Relaxed structures: amorphous La41Si25Ti25Zr9 oxide

A learned potential made each cell by melting and quenching, and DFT then relaxed it at 0 K.

A cell of the glass, with its volume free (La14O63Si9Ti9Zr3), relaxed in r2SCAN+rVV10:
98
Lattice="11.1162 0 0 0 11.1162 0 0 0 11.1162" pbc="T T T"
O 0.011 2.144 0.118
O 8.762 0.886 0.428
O 10.814 10.138 0.361
O 3.54 2.449 0.532
O 1.725 6.866 0.452
La 8.951 5.283 0.737
Si 4.978 1.684 0.82
Ti 0.519 8.242 0.802
O 4.464 0.075 0.93
O 1.626 4.087 0.986
Si 9.889 1.864 1.148
Ti 8.969 10.271 1.146
O 6.668 4.614 1.339
La 1.691 0.475 1.392
O 7.54 7.294 1.404
O 1.804 9.194 1.643
Si 2.875 3.344 1.742
O 10.254 7.528 1.678
O 9.238 3.146 1.85
O 4.725 8.752 1.789
O 6.962 10.456 1.763
Si 5.358 10.215 1.927
Ti 1.998 5.831 1.964
O 10.554 0.87 2.257
O 5.481 2.065 2.281
O 3.655 4.656 2.27
La 5.536 6.367 2.434
O 2.444 2.363 2.91
O 3.1 6.893 2.998
O 9.05 9.676 2.98
La 7.184 3.162 3.23
O 0.813 5.506 3.236
O 8.745 5.539 3.237
Zr 8.729 7.552 3.18
O 5.257 10.588 3.508
O 1.932 11.075 3.668
Ti 7.187 10.236 3.816
O 7.001 8.308 3.867
La 3.013 9.095 3.968
O 8.103 0.729 4.216
La 10.728 11.094 4.415
O 6.25 5.025 4.605
O 0.566 8.896 4.696
La 2.669 5.339 4.943
La 10.198 4.861 5.019
La 3.116 1.524 5.164
O 9.502 7.397 5.157
O 4.16 3.642 5.539
O 1.02 3.653 5.473
O 6.662 2.576 5.639
O 6.705 10.266 5.643
O 3.389 7.52 5.697
Si 10.982 7.878 5.701
O 4.006 10.546 5.931
O 0.697 6.528 5.998
O 0.928 0.936 6.089
Ti 5.805 4.218 6.185
Zr 7.663 1.004 6.349
O 9.755 2.788 6.258
O 9.421 10.782 6.402
Si 5.389 10.191 6.668
Ti 0.523 2.5 6.812
O 5.493 6.072 7.067
O 10.7 8.541 7.194
O 2.813 5.359 7.33
Ti 4.141 7.272 7.276
O 2.404 2.617 7.418
La 7.745 6.93 7.37
O 5.367 8.721 7.359
O 7.285 4.425 7.522
O 9.722 5.485 7.488
O 5.982 0.276 7.615
Si 9.697 9.798 7.651
Si 3.132 3.912 8.071
O 8.22 1.628 8.179
Zr 9.012 3.611 8.221
O 8.306 9.207 8.168
O 4.712 3.712 8.252
La 0.887 6.414 8.498
O 11.1 3.081 8.606
O 3.024 7.606 8.712
O 10.542 10.612 8.804
O 2.309 4.232 9.485
La 7.155 0.105 9.693
O 7.56 6.633 9.712
O 0.469 8.397 9.937
La 6.067 4.448 10.012
Si 0.403 10.046 9.952
O 8.323 3.867 10.077
O 5.793 9.277 10.246
O 1.878 10.629 10.167
Ti 0.737 3.655 10.289
O 10.916 5.132 10.329
O 5.931 1.918 10.684
La 3.58 8.65 10.678
Ti 6.797 7.828 10.842
O 8.328 9.313 10.976
O 5.257 6.771 11.079

A cell of the glass, with its volume free (La16O66Si9Ti9Zr3), relaxed in r2SCAN+rVV10:
103
Lattice="11.2485 0 0 0 11.2485 0 0 0 11.2485" pbc="T T T"
Zr 2.131 2.181 0.117
O 5.808 1.281 0.203
O 3.664 3.576 0.213
O 10.604 9.038 0.241
O 0.912 0.412 0.319
La 8.144 1.228 0.269
O 2.539 9.281 0.47
O 6.529 4.186 0.591
O 8 9.105 0.706
O 5.264 6.549 0.75
Ti 6.658 8.004 1
Si 0.671 4.795 1.422
O 0.807 3.174 1.576
O 5.332 9.186 1.59
La 8.65 4.441 1.808
O 2.099 5.518 1.921
O 9.242 0.165 2.061
O 3.062 1.521 2.085
La 5.241 2.797 2.169
O 10.735 5.447 2.293
Ti 2.291 9.15 2.267
O 7.554 2.466 2.422
O 7.725 7.023 2.438
O 0.708 9.832 2.387
La 9.6 9.141 2.618
La 0.064 1.1 2.69
Ti 5.481 9.986 3.299
O 3.373 10.215 3.257
O 5.467 0.553 3.369
Si 2.562 6.021 3.395
O 2.589 7.643 3.36
O 4.098 5.466 3.498
O 7.238 9.655 3.567
Ti 3.21 0.865 3.802
Si 7.765 6.631 4.01
La 7.98 0.801 4.149
O 1.578 0.679 4.285
O 8.528 5.244 4.264
O 10.166 2.353 4.363
O 9.925 10.552 4.54
O 1.624 5.457 4.57
O 6.24 6.745 4.593
O 5.936 4.168 4.72
O 0.12 8.276 4.747
O 3.864 2.407 4.792
Si 5.127 5.535 4.772
O 5.046 9.047 4.839
O 8.529 7.744 4.936
La 10.67 6.124 5.284
La 2.8 9.138 5.607
Zr 6.817 8.738 5.806
O 3.758 0.134 5.894
Ti 10.706 9.589 5.907
O 7.105 10.609 5.998
Si 4.48 1.581 6.106
O 4.216 5.952 6.053
O 6.079 1.674 6.233
Ti 10.398 2.389 6.165
O 8.621 1.644 6.343
O 0.969 2.475 6.49
La 7.415 3.778 6.522
La 2.472 4.194 6.517
O 0.965 10.351 6.484
O 9.792 4.024 6.711
O 10.489 7.937 7.162
O 9.537 10.524 7.277
O 3.834 2.278 7.448
O 0.653 5.491 7.44
O 6.45 5.703 7.405
O 2.16 7.805 7.416
O 5.228 8.285 7.414
Zr 7.487 0.505 7.66
O 7.572 8.745 7.893
Ti 4.85 6.231 7.96
La 1.888 0.827 8.073
O 10.582 1.504 8.221
Ti 0.305 7.046 8.285
O 3.55 4.965 8.42
Si 10.116 0 8.601
O 7.134 2.277 8.635
Si 6.119 9.062 8.583
O 5.871 10.691 8.628
Si 2.653 8.386 8.856
O 2.989 9.95 8.931
O 0.111 10.456 9.274
La 10.629 3.929 9.382
O 10.236 6.414 9.383
O 3.88 7.45 9.374
O 8.739 11.217 9.499
O 1.351 2.778 9.633
La 5.06 2.827 9.591
O 5.528 5.306 9.731
O 1.325 7.982 9.76
La 8.92 8.257 9.869
O 3.363 1.132 10.113
O 6.175 8.648 10.152
La 3.09 5.79 10.808
La 4.568 10.565 10.852
Ti 0.787 9.899 10.984
O 0.774 5.113 11.085
Si 6.274 5.606 11.114
O 7.642 6.502 11.089
O 9.402 3.173 11.247

A cell of the glass, with its volume free (La14O65Si9Ti9Zr4), relaxed in r2SCAN+rVV10:
101
Lattice="10.9874 0 0 0 10.9874 0 0 0 10.9874" pbc="T T T"
O 2.416 2.856 0.025
O 4.757 0.473 0.324
Zr 6.388 1.899 0.262
O 6.814 7.124 0.314
O 8.914 8.897 0.352
Si 3.199 7.666 0.501
O 7.533 0.195 0.584
La 6.069 9.236 0.751
La 5.476 5.429 0.941
O 1.841 8.355 0.967
Ti 9.229 4.189 1.175
Ti 3.741 2.74 1.344
O 7.369 3.584 1.504
O 0.044 4.291 1.554
O 4.328 7.656 1.649
O 8.806 5.962 1.709
La 2.889 10.499 1.7
Zr 9.257 0.2 1.787
O 9.67 2.075 1.917
O 3.353 4.389 1.949
O 0.361 10.491 1.96
O 5.394 2.231 2.175
O 2.651 1.635 2.5
O 7.121 9.515 2.804
La 0.572 2.938 3.391
Zr 6.808 3.022 3.44
O 1.761 5.865 3.439
O 7.462 1.024 3.485
O 5.344 4.928 3.455
O 0.002 7.971 3.625
La 8.548 7.825 3.651
O 9.465 10.237 3.674
O 4.956 10.692 3.691
Ti 3.385 4.945 3.764
Ti 0.388 10.069 3.825
Si 6.567 10.633 3.874
O 2.262 9.755 3.987
O 10.208 5.509 4.135
Si 0.521 6.559 4.212
O 0.519 0.868 4.405
O 9.075 3.102 4.409
O 7.563 5.082 4.484
O 2.813 3.511 4.619
O 5.389 2.42 4.728
O 6.154 7.593 4.683
La 3.258 0.899 4.874
Si 9.055 4.642 4.927
Ti 5.832 5.954 5.075
O 3.911 6.012 5.278
O 7.148 10.303 5.379
La 9.16 0.761 5.683
O 0.991 6.734 5.758
O 8.795 7.693 5.899
La 2.89 8.16 5.939
O 10.942 9.856 5.935
O 0.554 3.333 6.01
Si 5.584 2.329 6.342
O 9.392 4.859 6.505
O 7.199 2.199 6.566
O 4.807 0.951 6.727
O 2.434 10.555 6.77
O 4.905 3.65 6.94
O 6.419 6.119 6.855
La 2.711 4.195 7.03
La 7.04 8.595 7.034
Si 10.531 3.826 7.159
Si 0.895 10.21 7.218
La 10.357 7.121 7.539
O 4.543 8.487 7.642
O 9.602 2.614 7.7
O 2.822 6.442 7.894
O 1.123 8.802 8.047
O 0.173 0.313 8.173
O 0.383 4.762 8.184
O 8.459 0.492 8.307
Si 6.779 5.656 8.37
O 2.735 2.124 8.486
Ti 7.532 2.375 8.471
O 7.159 4.146 8.638
O 9.188 8.993 8.649
La 4.238 0.019 8.811
O 8.014 6.631 8.807
Ti 4.032 7.217 8.9
O 6.058 1.623 9.187
O 5.432 6.061 9.223
Ti 9.979 1.426 9.274
O 6.587 9.661 9.356
Ti 8.312 10.124 9.698
Si 1.912 1.848 9.843
O 0.394 2.487 9.788
O 8.438 2.304 10.121
O 10.76 7.048 10.071
O 2.088 0.285 10.311
O 3.815 8.664 10.269
La 0.387 9.3 10.358
O 9.407 4.794 10.524
O 9.904 0.151 10.609
La 0.946 4.969 10.556
O 3.125 6.272 10.662
Zr 8.781 6.883 10.812
O 4.978 3.4 10.984

A cell of the glass, with its volume free (La14O63Si9Ti9Zr3), relaxed in r2SCAN+rVV10:
98
Lattice="10.9996 0 0 0 10.9996 0 0 0 10.9996" pbc="T T T"
Ti 10.556 3.22 0.232
Si 8.858 0.431 0.314
La 7.549 4.14 0.295
La 0.885 9.275 0.261
O 9.806 7.393 0.417
Si 4.318 3.784 0.452
O 3.12 4.854 0.496
O 3.642 2.319 0.574
O 5.576 9.645 0.756
O 9.873 1.534 0.871
La 7.806 8.535 1.166
O 1.172 0.29 1.344
O 9.653 4.352 1.307
O 1.026 5.839 1.282
O 1.134 3.015 1.441
O 7.16 6.212 1.362
O 4.452 7.342 1.377
O 6.517 1.832 1.461
O 5.305 4.256 1.744
O 8.231 10.882 1.773
Ti 2.344 1.428 1.976
Ti 1.867 4.472 2.154
Ti 5.635 6.471 2.345
O 2.389 8.964 2.306
O 3.7 0.272 2.518
O 10.807 8.856 2.494
Zr 4.464 9.317 2.497
Si 7.067 0.838 2.598
La 10.296 6.295 2.799
O 3.279 3.432 3.046
O 6.262 8.016 3.069
O 6.154 10.66 3.214
La 10.363 0.571 3.392
Si 4.766 3.964 3.351
Si 1.187 8.745 3.402
O 1.519 1.548 3.627
O 8.052 1.528 3.655
O 0.984 4.644 3.746
O 4.668 5.56 3.782
O 1.29 7.265 4.031
O 5.747 3.103 4.212
O 8.48 5.312 4.277
O 4.183 8.856 4.527
O 10.316 2.593 4.609
O 8.911 7.884 4.603
O 1.036 9.856 4.611
Ti 0.945 3.173 4.996
La 3.072 0.225 5.055
La 7.845 3.212 5.175
La 6.668 9.347 5.17
Si 8.264 6.551 5.302
La 3.302 6.788 5.532
O 9.257 10.818 5.49
O 5.32 0.258 5.765
O 2.285 2.188 5.936
O 6.755 6.812 5.864
La 10.399 8.759 6.538
O 0.732 4.06 6.6
O 9.123 6.325 6.709
O 1.217 7.214 6.756
Si 8.969 0.651 6.881
O 4.307 4.636 6.877
O 9.241 2.226 6.951
O 7.387 0.465 7.318
O 7.561 8.786 7.267
Ti 5.387 0.569 7.519
O 7.218 4.413 7.456
O 3.464 10.975 7.548
O 3.631 7.847 7.697
La 2.466 3.063 8.009
La 9.914 4.254 8.047
Zr 7.446 6.871 8.036
O 9.695 10.688 7.979
Ti 5.525 4.361 8.102
O 5.061 2.249 8.167
Ti 2.004 7.548 8.324
O 1.371 9.42 8.45
O 2.572 5.524 8.783
O 5.719 6.165 8.771
O 9.434 8.168 8.784
Si 2.383 10.727 8.769
Zr 7.963 9.939 8.937
O 5.76 10.31 8.882
O 1.612 1.112 8.999
O 0.181 6.427 9.335
O 8.613 5.844 9.541
O 0.743 3.953 9.922
Si 9.757 6.991 9.86
O 7.149 8.231 9.898
O 9.204 3.179 9.992
La 4.711 8.165 9.964
O 3.175 10.234 10.133
O 7.669 0.69 10.248
O 5.315 3.861 10.185
Ti 1.714 5.631 10.329
O 2.273 7.522 10.319
O 9.465 10.038 10.743
La 5.208 0.716 10.785

A cell of the glass, with its volume free (La16O66Si9Ti9Zr3), relaxed in r2SCAN+rVV10:
103
Lattice="11.2513 0 0 0 11.2513 0 0 0 11.2513" pbc="T T T"
Si 7.534 0.067 0.181
O 2.632 6.729 0.245
O 8.698 1.191 0.356
O 1.523 2.688 0.357
O 0.124 7.895 0.484
O 11.238 11.194 0.482
O 8.03 9.837 0.559
La 3.082 4.423 0.834
O 7.101 7.206 0.78
O 6.244 0.68 0.959
Si 6.513 5.737 1.004
O 2.704 10 1.217
O 4.943 5.728 1.315
Zr 0.782 9.766 1.532
La 10.688 2.102 1.614
La 4.017 0.623 1.817
La 3.782 7.945 1.904
O 4.744 3.242 2.146
O 9.542 6.154 2.069
Ti 0.151 6.664 2.45
O 9.021 3.433 2.469
O 1.011 5.125 2.462
O 7.142 5.169 2.456
O 1.457 8.012 2.669
O 5.23 9.595 2.653
Si 8.753 4.953 2.876
O 10.286 9.322 2.878
O 9.594 0.715 3.023
La 7.264 8.218 3.11
La 7.327 1.537 3.206
Ti 5.199 4.561 3.311
O 1.209 11.048 3.349
O 5.348 6.757 3.489
Si 9.483 10.501 3.677
O 2.831 1.809 3.797
O 7.876 10.353 3.754
O 5.342 0.506 4.07
O 3.591 5.021 4.096
O 0.199 2.197 4.186
Si 1.465 1.134 4.293
O 11.114 6.757 4.264
O 6.081 3.353 4.42
O 3.39 8.657 4.353
O 8.907 5.159 4.481
Ti 4.856 9.925 4.495
La 0.997 9.027 4.833
La 1.275 4.62 4.892
Zr 4.226 6.881 5.2
O 8.422 7.832 5.18
O 5.894 8.688 5.222
O 10.185 10.631 5.175
O 8.659 2.035 5.44
Ti 9.623 6.624 5.632
Ti 10.262 1.437 5.77
O 1.404 0.804 5.914
La 4.403 1.741 5.906
O 5.718 5.794 6.042
O 2.326 6.393 6.084
O 3.975 10.598 6.094
La 7.255 4.003 6.365
O 2.524 3.311 6.493
O 10.597 8.208 6.58
O 11.227 5.693 6.688
O 11.015 2.745 6.91
O 8.601 5.904 7.017
O 1.752 8.832 7.061
O 4.362 7.633 7.215
La 6.777 7.624 7.217
Ti 9.692 9.817 7.214
O 7.842 9.978 7.341
O 10.117 0.352 7.394
Ti 1.531 2.193 7.49
O 5.267 3.368 7.459
Ti 0.972 7.17 7.477
O 6.179 0.875 7.571
Zr 3.634 9.442 7.683
O 3.305 1.313 8.117
La 3.879 5.161 8.076
Si 6.717 10.788 8.253
La 10.163 4.772 8.542
O 5.621 9.622 8.487
O 1.435 3.622 8.824
O 7.778 3.784 8.824
O 6.115 5.932 8.871
O 2.224 6.811 8.861
O 9.844 9.536 8.98
O 11.057 7.009 9.05
O 1.178 1.093 9.252
O 2.79 10.207 9.342
Si 2.726 0.56 9.489
La 5.517 2.333 9.536
Si 7.291 5.13 9.615
O 7.312 0.072 9.733
La 10.136 0.569 9.754
O 8.586 6.088 9.8
O 4.072 4.005 10.056
O 10.534 2.916 10.268
Si 0.835 3.373 10.323
Ti 1.182 6.773 10.432
O 3.682 1.074 10.693
O 0.719 5.01 10.737
La 9.163 8.036 10.86
O 6.847 4.621 11.116

A cell of the glass, with its volume free (La14O63Si9Ti9Zr3), relaxed in r2SCAN+rVV10:
98
Lattice="11.1439 0 0 0 11.1439 0 0 0 11.1439" pbc="T T T"
La 0.667 9.162 0.107
O 0.176 0.427 0.236
La 7.697 6.012 0.344
O 9.417 8.755 0.255
O 4.174 4.175 0.382
O 3.157 1.484 0.458
O 0.984 3.583 0.612
Si 5.649 3.548 0.782
O 9.225 4.353 1.041
Si 3.375 8.593 1.261
O 2.451 7.184 1.418
O 5.541 2.163 1.626
Si 11.124 0.661 1.837
O 6.255 4.705 1.793
O 7.563 9.684 1.817
O 4.809 8.09 1.881
O 11.06 7.561 2.045
O 2.413 9.63 2.064
O 4.974 10.821 2.101
O 10.207 1.916 2.264
Zr 9.231 8.56 2.36
O 10.691 10.316 2.369
Zr 3.559 1.279 2.462
O 7.999 7.001 2.53
O 1.406 0.995 2.626
La 3.872 5.303 2.638
Si 1.266 6.902 2.597
Ti 5.943 9.42 2.587
O 1.411 5.323 2.72
La 7.978 2.534 2.842
O 3.24 3.112 3.083
La 0.78 3.23 3.515
O 8.272 0.538 3.906
O 1.763 7.619 3.993
O 9.248 4.339 4.052
O 3.496 0.295 4.336
O 5.001 6.337 4.343
O 9.037 9.031 4.292
La 1.257 9.968 4.252
O 6.032 9.325 4.379
O 6.528 3.792 4.512
La 7.325 6.042 4.578
Si 8.943 10.582 4.841
O 10.883 6.23 5.011
O 5.982 1.168 5.33
O 1.881 2.084 5.374
Si 10.074 4.846 5.359
O 2.506 5.367 5.376
O 10.438 10.871 5.389
Si 2.899 0.899 5.715
O 11.119 3.722 5.807
Ti 1.321 6.858 5.794
Ti 6.138 10.546 5.751
Ti 5.795 2.922 5.893
Ti 4.3 6.105 6.005
O 7.956 10.345 6.213
O 0.86 8.52 6.4
O 2.196 10.791 6.421
O 8.973 5.298 6.484
O 4.497 4.265 6.574
O 3.967 1.643 6.757
O 5.968 6.492 6.845
O 3.159 7.291 6.829
La 2.021 3.695 7.076
O 5.241 9.786 7.087
O 6.881 3.135 7.271
La 10.218 9.756 7.528
O 0.578 5.878 7.577
La 2.743 9.263 8.135
O 10.136 0.942 8.151
Ti 9.553 5.817 8.219
O 9.069 7.514 8.218
Si 4.334 1.388 8.349
La 6.761 8.343 8.364
O 5.857 1.006 8.696
La 5.758 4.736 8.697
O 3.48 0.204 9.002
La 8.048 1.784 9.025
O 4.012 2.85 9.005
O 1.41 2.294 9.076
Si 1.121 6.064 9.149
O 8.44 10.148 9.096
O 8.401 4.914 9.19
O 0.697 10.353 9.155
O 2.311 4.989 9.366
Ti 0.163 1.047 9.485
O 1.346 7.607 9.493
O 6.256 6.623 9.814
O 10.861 5.5 9.875
O 10.025 2.434 10.213
O 6.419 9.311 10.52
Zr 2.601 3.149 10.607
O 6.593 3.479 10.619
La 5.067 0.055 10.857
O 3.411 9.134 10.879
Ti 8.036 10.035 10.872
Ti 10.49 3.945 11.043
O 7.576 0.625 11.089
